Relaxed structures from a DFT study of Ta(CH3O)3 adsorbed on Si-terminated TaSi2(10-12)

They can include metastable forms and reference structures, such as a clean host or a free molecule. Learned potentials proposed many of the starting structures, and made any amorphous part.

A slab (C3H9O3Si60Ta28), relaxed in rev-vdW-DF2 with the first 45 atoms held:
103
Lattice="14.3049 0 0 -4.6427 10.6756 0 0 0 25" pbc="T T F"
Si 10.787 1.638 6
Si 6.519 2.264 6.038
Si -0.298 5.197 6
Si 9.74 5.822 6.038
Si 2.923 8.755 6
Si -1.344 9.381 6.038
Si 13.721 0.529 6.488
Si 2.636 4.087 6.488
Si 5.857 7.646 6.488
Ta 8.317 0.564 6.88
Si 4.068 1.101 6.86
Ta 11.538 4.123 6.88
Si 7.289 4.66 6.86
Ta 0.454 7.681 6.88
Si 10.509 8.218 6.86
Ta 0.257 3.004 7.31
Ta 3.478 6.563 7.31
Ta 6.698 10.121 7.31
Ta 1.67 0.107 7.74
Ta 4.891 3.665 7.74
Ta 8.112 7.224 7.74
Si 9.069 3.049 7.759
Si -2.015 6.607 7.759
Si 1.205 10.166 7.759
Si 12.182 1.921 8.132
Si 1.098 5.48 8.132
Si 4.319 9.038 8.132
Si 6.761 2.045 8.581
Si 2.493 2.671 8.62
Si 9.981 5.604 8.581
Si 5.714 6.229 8.62
Si -1.103 9.162 8.581
Si 8.935 9.788 8.62
Si 9.695 0.936 9.069
Si -1.389 4.494 9.069
Si 1.831 8.053 9.069
Si 0.042 1.508 9.442
Si 3.263 5.067 9.442
Si 6.483 8.625 9.442
Ta 4.291 0.971 9.461
Ta 7.512 4.53 9.461
Ta 10.733 8.088 9.461
Ta 10.536 3.411 9.891
Ta -0.548 6.97 9.891
Ta 2.672 10.528 9.891
Ta 11.93 0.508 10.293
Ta 0.859 4.056 10.308
Si 8.261 7.008 10.302
Ta 4.087 7.625 10.299
Si -2.828 10.555 10.294
Si 5.075 3.473 10.366
Si 8.172 2.322 10.739
Si 11.399 5.886 10.673
Si 0.326 9.434 10.691
Si 2.754 2.458 11.103
Si 12.784 3.041 11.143
Si 1.703 6.611 11.167
Si 4.896 10.205 11.19
Si 5.91 6.013 11.28
Si 9.142 9.594 11.263
Si 5.674 1.4 11.702
Si 8.896 4.928 11.667
Si -2.228 8.478 11.702
Ta 0.34 1.407 12.047
Ta 3.466 4.939 12.02
Ta 6.73 8.544 12.021
Si -0.743 5.477 12.139
Si 10.402 1.895 12.207
Si 2.552 9.039 12.189
Ta 3.3 0.209 12.365
Ta 9.773 7.359 12.358
Ta 6.603 3.849 12.489
Ta 11.155 4.465 12.796
Ta 0.022 7.933 12.767
Si 12.258 0.296 12.934
Si 4.325 7.353 12.943
Ta 7.904 0.941 13.008
Si 1.035 3.871 12.973
Si 7.464 6.298 13.191
Si -3.696 9.751 13.258
Si 2.979 2.571 13.456
Si 12.878 2.742 13.564
Si 8.977 3.391 13.575
Si 1.621 6.154 13.595
Si -2.229 6.856 13.608
Si 4.934 9.733 13.591
Si 0.858 10.077 13.646
Ta 5.255 1.756 14.405
O 5.974 3.674 14.523
O 7.242 1.301 15.027
H 4.657 5.154 15.158
C 5.568 4.632 15.5
H 6.384 5.367 15.616
O 4.531 1.383 16.113
H 8.083 2.922 16.051
C 7.885 1.84 16.175
H 8.845 1.322 16.327
H 2.501 1.466 16.495
H 5.369 4.122 16.455
H -1.353 10.553 16.769
C 3.414 0.969 16.866
H 7.232 1.684 17.049
H 3.568 1.225 17.925

A slab (C3H9O3Si60Ta28), relaxed in rev-vdW-DF2 with the first 45 atoms held:
103
Lattice="14.3049 0 0 -4.6427 10.6756 0 0 0 25" pbc="T T F"
Si 10.787 1.638 6
Si 6.519 2.264 6.038
Si -0.298 5.197 6
Si 9.74 5.822 6.038
Si 2.923 8.755 6
Si -1.344 9.381 6.038
Si 13.721 0.529 6.488
Si 2.636 4.087 6.488
Si 5.857 7.646 6.488
Ta 8.317 0.564 6.88
Si 4.068 1.101 6.86
Ta 11.538 4.123 6.88
Si 7.289 4.66 6.86
Ta 0.454 7.681 6.88
Si 10.509 8.218 6.86
Ta 0.257 3.004 7.31
Ta 3.478 6.563 7.31
Ta 6.698 10.121 7.31
Ta 1.67 0.107 7.74
Ta 4.891 3.665 7.74
Ta 8.112 7.224 7.74
Si 9.069 3.049 7.759
Si -2.015 6.607 7.759
Si 1.205 10.166 7.759
Si 12.182 1.921 8.132
Si 1.098 5.48 8.132
Si 4.319 9.038 8.132
Si 6.761 2.045 8.581
Si 2.493 2.671 8.62
Si 9.981 5.604 8.581
Si 5.714 6.229 8.62
Si -1.103 9.162 8.581
Si 8.935 9.788 8.62
Si 9.695 0.936 9.069
Si -1.389 4.494 9.069
Si 1.831 8.053 9.069
Si 0.042 1.508 9.442
Si 3.263 5.067 9.442
Si 6.483 8.625 9.442
Ta 4.291 0.971 9.461
Ta 7.512 4.53 9.461
Ta 10.733 8.088 9.461
Ta 10.536 3.411 9.891
Ta -0.548 6.97 9.891
Ta 2.672 10.528 9.891
Ta 11.946 0.5 10.324
Si 5.018 3.435 10.297
Ta 0.856 4.084 10.311
Si 8.274 7.024 10.308
Si -2.821 10.554 10.302
Ta 4.097 7.689 10.438
Si 8.165 2.31 10.734
Si 11.403 5.888 10.72
Si 0.282 9.444 10.68
Si 6.019 6.017 11.099
Si 2.697 2.447 11.23
Si 12.783 3.082 11.161
Si 1.715 6.672 11.212
Si 9.164 9.577 11.243
Si 4.942 10.27 11.182
Si 8.935 4.911 11.643
Si 5.683 1.358 11.735
Si -2.219 8.489 11.696
Ta 0.288 1.386 12.003
Ta 3.483 4.938 12.036
Ta 6.783 8.519 11.993
Si 10.374 1.919 12.067
Si 2.381 9.066 12.112
Si -0.679 5.496 12.231
Ta 3.328 0.231 12.372
Ta 6.484 3.822 12.368
Ta 9.759 7.352 12.395
Si 1.125 3.839 12.939
Ta 0.024 8.052 12.854
Si 12.156 0.296 13.037
Ta 7.987 0.926 12.976
Ta 11.15 4.475 12.959
Si 4.117 2.646 13.233
Si 5.016 6.702 13.217
Si 4.492 9.036 13.204
Si -3.72 9.786 13.24
Si 7.444 6.231 13.299
Si 13.015 2.665 13.556
Si 8.617 3.474 13.592
Si 1.614 6.19 13.602
Si -2.236 6.942 13.614
Si 0.964 10.44 13.635
Ta 10.557 2.114 14.646
O 8.923 0.851 14.938
O 10.967 4.12 15.122
H -1.392 4.211 15.904
H 3.885 9.704 15.858
C 8.542 0.104 16.105
C 11.88 4.532 16.143
H -2.45 5.631 16.205
O 11.286 1.51 16.323
H 7.533 0.417 16.411
H 13.361 1.395 16.385
H 9.269 0.295 16.904
C 12.471 1.139 16.989
H 11.573 4.093 17.103
H 12.473 0.051 17.17
H 12.537 1.658 17.959

A slab (C3H9O3Si60Ta28), relaxed in rev-vdW-DF2 with the first 45 atoms held:
103
Lattice="14.3049 0 0 -4.6427 10.6756 0 0 0 25" pbc="T T F"
Si 10.787 1.638 6
Si 6.519 2.264 6.038
Si -0.298 5.197 6
Si 9.74 5.822 6.038
Si 2.923 8.755 6
Si -1.344 9.381 6.038
Si 13.721 0.529 6.488
Si 2.636 4.087 6.488
Si 5.857 7.646 6.488
Ta 8.317 0.564 6.88
Si 4.068 1.101 6.86
Ta 11.538 4.123 6.88
Si 7.289 4.66 6.86
Ta 0.454 7.681 6.88
Si 10.509 8.218 6.86
Ta 0.257 3.004 7.31
Ta 3.478 6.563 7.31
Ta 6.698 10.121 7.31
Ta 1.67 0.107 7.74
Ta 4.891 3.665 7.74
Ta 8.112 7.224 7.74
Si 9.069 3.049 7.759
Si -2.015 6.607 7.759
Si 1.205 10.166 7.759
Si 12.182 1.921 8.132
Si 1.098 5.48 8.132
Si 4.319 9.038 8.132
Si 6.761 2.045 8.581
Si 2.493 2.671 8.62
Si 9.981 5.604 8.581
Si 5.714 6.229 8.62
Si -1.103 9.162 8.581
Si 8.935 9.788 8.62
Si 9.695 0.936 9.069
Si -1.389 4.494 9.069
Si 1.831 8.053 9.069
Si 0.042 1.508 9.442
Si 3.263 5.067 9.442
Si 6.483 8.625 9.442
Ta 4.291 0.971 9.461
Ta 7.512 4.53 9.461
Ta 10.733 8.088 9.461
Ta 10.536 3.411 9.891
Ta -0.548 6.97 9.891
Ta 2.672 10.528 9.891
Ta 11.95 0.506 10.313
Si 5.039 3.44 10.309
Ta 0.862 4.079 10.307
Si 8.277 7.01 10.299
Ta 4.088 7.66 10.335
Si -2.819 10.559 10.306
Si 8.153 2.324 10.718
Si 11.414 5.882 10.704
Si 0.317 9.439 10.697
Si 4.913 10.202 11.143
Si 12.781 3.069 11.151
Si 1.697 6.649 11.174
Si 9.153 9.572 11.241
Si 2.696 2.46 11.254
Si 5.92 6.025 11.259
Si 5.685 1.351 11.713
Si 8.901 4.937 11.671
Si -2.219 8.478 11.72
Ta 0.269 1.4 12.038
Si 10.333 1.904 12.019
Ta 3.506 4.964 12.041
Ta 6.749 8.539 11.999
Si -0.682 5.496 12.205
Si 2.523 9.027 12.227
Ta 3.336 0.23 12.368
Ta 6.546 3.81 12.392
Ta 9.772 7.349 12.385
Ta 11.147 4.462 12.847
Ta 0.041 8.034 12.844
Si 1.136 3.862 12.94
Si 12.139 0.373 12.989
Ta 7.964 0.929 12.973
Si 4.338 7.412 12.975
Si 4.169 2.659 13.228
Si 7.403 6.246 13.217
Si -3.731 9.796 13.232
Si 12.976 2.845 13.565
Si 1.683 6.235 13.589
Si -2.23 6.87 13.628
Si 5.105 9.711 13.625
Si 0.957 10.415 13.601
Si 8.781 3.52 13.654
Ta 10.332 1.689 14.628
O 8.351 1.096 15.077
O 5.597 10.096 15.262
H 7.601 9.469 15.397
H 7.31 2.734 15.866
C 6.659 9.425 15.97
C 7.545 1.678 16.1
H 6.378 8.373 16.122
H 6.602 1.111 16.155
O 11.071 2.161 16.308
H 12.46 3.65 16.625
H 6.781 9.929 16.938
H 8.083 1.618 17.059
C 11.796 2.976 17.196
H 11.102 3.584 17.798
H 12.403 2.349 17.867

A slab (C3H9O3Si60Ta28), relaxed in rev-vdW-DF2 with the first 45 atoms held:
103
Lattice="14.3049 0 0 -4.6427 10.6756 0 0 0 25" pbc="T T F"
Si 10.787 1.638 6
Si 6.519 2.264 6.038
Si -0.298 5.197 6
Si 9.74 5.822 6.038
Si 2.923 8.755 6
Si -1.344 9.381 6.038
Si 13.721 0.529 6.488
Si 2.636 4.087 6.488
Si 5.857 7.646 6.488
Ta 8.317 0.564 6.88
Si 4.068 1.101 6.86
Ta 11.538 4.123 6.88
Si 7.289 4.66 6.86
Ta 0.454 7.681 6.88
Si 10.509 8.218 6.86
Ta 0.257 3.004 7.31
Ta 3.478 6.563 7.31
Ta 6.698 10.121 7.31
Ta 1.67 0.107 7.74
Ta 4.891 3.665 7.74
Ta 8.112 7.224 7.74
Si 9.069 3.049 7.759
Si -2.015 6.607 7.759
Si 1.205 10.166 7.759
Si 12.182 1.921 8.132
Si 1.098 5.48 8.132
Si 4.319 9.038 8.132
Si 6.761 2.045 8.581
Si 2.493 2.671 8.62
Si 9.981 5.604 8.581
Si 5.714 6.229 8.62
Si -1.103 9.162 8.581
Si 8.935 9.788 8.62
Si 9.695 0.936 9.069
Si -1.389 4.494 9.069
Si 1.831 8.053 9.069
Si 0.042 1.508 9.442
Si 3.263 5.067 9.442
Si 6.483 8.625 9.442
Ta 4.291 0.971 9.461
Ta 7.512 4.53 9.461
Ta 10.733 8.088 9.461
Ta 10.536 3.411 9.891
Ta -0.548 6.97 9.891
Ta 2.672 10.528 9.891
Ta 11.93 0.508 10.293
Ta 0.859 4.056 10.308
Si 8.261 7.008 10.302
Ta 4.087 7.626 10.299
Si -2.828 10.555 10.294
Si 5.075 3.472 10.366
Si 8.171 2.322 10.739
Si 11.399 5.886 10.673
Si 0.326 9.434 10.691
Si 2.754 2.458 11.103
Si 12.784 3.041 11.143
Si 1.703 6.611 11.167
Si 4.896 10.205 11.189
Si 5.909 6.013 11.28
Si 9.142 9.594 11.263
Si 5.674 1.399 11.702
Si 8.896 4.928 11.667
Si -2.227 8.478 11.702
Ta 0.34 1.407 12.047
Ta 3.466 4.939 12.021
Ta 6.729 8.544 12.021
Si -0.743 5.477 12.139
Si 10.402 1.896 12.207
Si 2.55 9.04 12.19
Ta 3.3 0.209 12.365
Ta 9.774 7.359 12.358
Ta 6.602 3.849 12.489
Ta 11.156 4.465 12.796
Ta 0.023 7.934 12.767
Si 12.258 0.296 12.934
Si 4.323 7.355 12.943
Ta 7.904 0.941 13.009
Si 1.035 3.871 12.973
Si 7.465 6.299 13.19
Si -3.696 9.751 13.258
Si 2.979 2.57 13.456
Si 12.877 2.742 13.564
Si 8.978 3.391 13.575
Si 1.622 6.154 13.594
Si -2.228 6.856 13.608
Si 4.935 9.735 13.591
Si 0.856 10.077 13.652
Ta 5.256 1.76 14.403
O 5.976 3.679 14.523
O 7.243 1.302 15.027
H 4.651 5.154 15.155
C 5.566 4.638 15.497
H 6.378 5.378 15.608
O 4.54 1.416 16.121
H 8.08 2.925 16.051
C 7.886 1.843 16.174
H 8.848 1.328 16.324
H 2.505 1.515 16.471
H 5.372 4.131 16.455
C 3.417 1.062 16.896
H -1.339 10.641 16.899
H 7.234 1.684 17.049
H 3.556 1.416 17.93

A slab (C3H9O3Si60Ta28), relaxed in rev-vdW-DF2 with the first 45 atoms held:
103
Lattice="14.3049 0 0 -4.6427 10.6756 0 0 0 25" pbc="T T F"
Si 10.787 1.638 6
Si 6.519 2.264 6.038
Si -0.298 5.197 6
Si 9.74 5.822 6.038
Si 2.923 8.755 6
Si -1.344 9.381 6.038
Si 13.721 0.529 6.488
Si 2.636 4.087 6.488
Si 5.857 7.646 6.488
Ta 8.317 0.564 6.88
Si 4.068 1.101 6.86
Ta 11.538 4.123 6.88
Si 7.289 4.66 6.86
Ta 0.454 7.681 6.88
Si 10.509 8.218 6.86
Ta 0.257 3.004 7.31
Ta 3.478 6.563 7.31
Ta 6.698 10.121 7.31
Ta 1.67 0.107 7.74
Ta 4.891 3.665 7.74
Ta 8.112 7.224 7.74
Si 9.069 3.049 7.759
Si -2.015 6.607 7.759
Si 1.205 10.166 7.759
Si 12.182 1.921 8.132
Si 1.098 5.48 8.132
Si 4.319 9.038 8.132
Si 6.761 2.045 8.581
Si 2.493 2.671 8.62
Si 9.981 5.604 8.581
Si 5.714 6.229 8.62
Si -1.103 9.162 8.581
Si 8.935 9.788 8.62
Si 9.695 0.936 9.069
Si -1.389 4.494 9.069
Si 1.831 8.053 9.069
Si 0.042 1.508 9.442
Si 3.263 5.067 9.442
Si 6.483 8.625 9.442
Ta 4.291 0.971 9.461
Ta 7.512 4.53 9.461
Ta 10.733 8.088 9.461
Ta 10.536 3.411 9.891
Ta -0.548 6.97 9.891
Ta 2.672 10.528 9.891
Ta 11.93 0.508 10.293
Ta 0.859 4.056 10.309
Si 8.262 7.007 10.304
Ta 4.086 7.632 10.306
Si -2.826 10.554 10.296
Si 5.078 3.47 10.368
Si 8.17 2.319 10.739
Si 11.399 5.885 10.675
Si 0.325 9.432 10.692
Si 2.751 2.45 11.097
Si 12.781 3.042 11.145
Si 1.705 6.612 11.168
Si 4.895 10.214 11.182
Si 5.903 6.019 11.27
Si 9.144 9.595 11.264
Si 5.675 1.398 11.706
Si 8.901 4.921 11.665
Si -2.225 8.477 11.7
Ta 0.34 1.408 12.045
Ta 3.462 4.93 12.024
Ta 6.728 8.551 12.017
Si -0.745 5.476 12.138
Si 10.393 1.903 12.213
Si 2.532 9.052 12.193
Ta 3.306 0.203 12.367
Ta 9.776 7.359 12.36
Ta 6.6 3.859 12.495
Ta 11.154 4.466 12.802
Ta 0.024 7.938 12.768
Si 12.256 0.299 12.932
Ta 7.908 0.936 13
Si 1.029 3.869 12.975
Si 4.311 7.341 12.954
Si 7.466 6.313 13.168
Si -3.691 9.753 13.257
Si 2.975 2.557 13.442
Si 12.881 2.746 13.565
Si 8.964 3.4 13.593
Si 1.619 6.153 13.593
Si -2.226 6.856 13.608
Si 4.906 9.704 13.569
Si 0.838 10.062 13.73
Ta 5.288 1.796 14.356
O 5.932 3.75 14.502
O 7.304 1.456 15.027
H 6.361 5.423 15.622
C 6.402 4.326 15.724
H 7.444 4.021 15.915
O 4.574 1.543 16.106
H 2.631 10.32 16.08
C 7.608 0.693 16.197
H 8.697 0.711 16.354
H 2.549 1.809 16.435
H 5.752 3.994 16.547
H 3.222 0.217 16.916
C 3.424 1.301 16.88
H 7.091 1.136 17.061
H 3.579 1.673 17.904
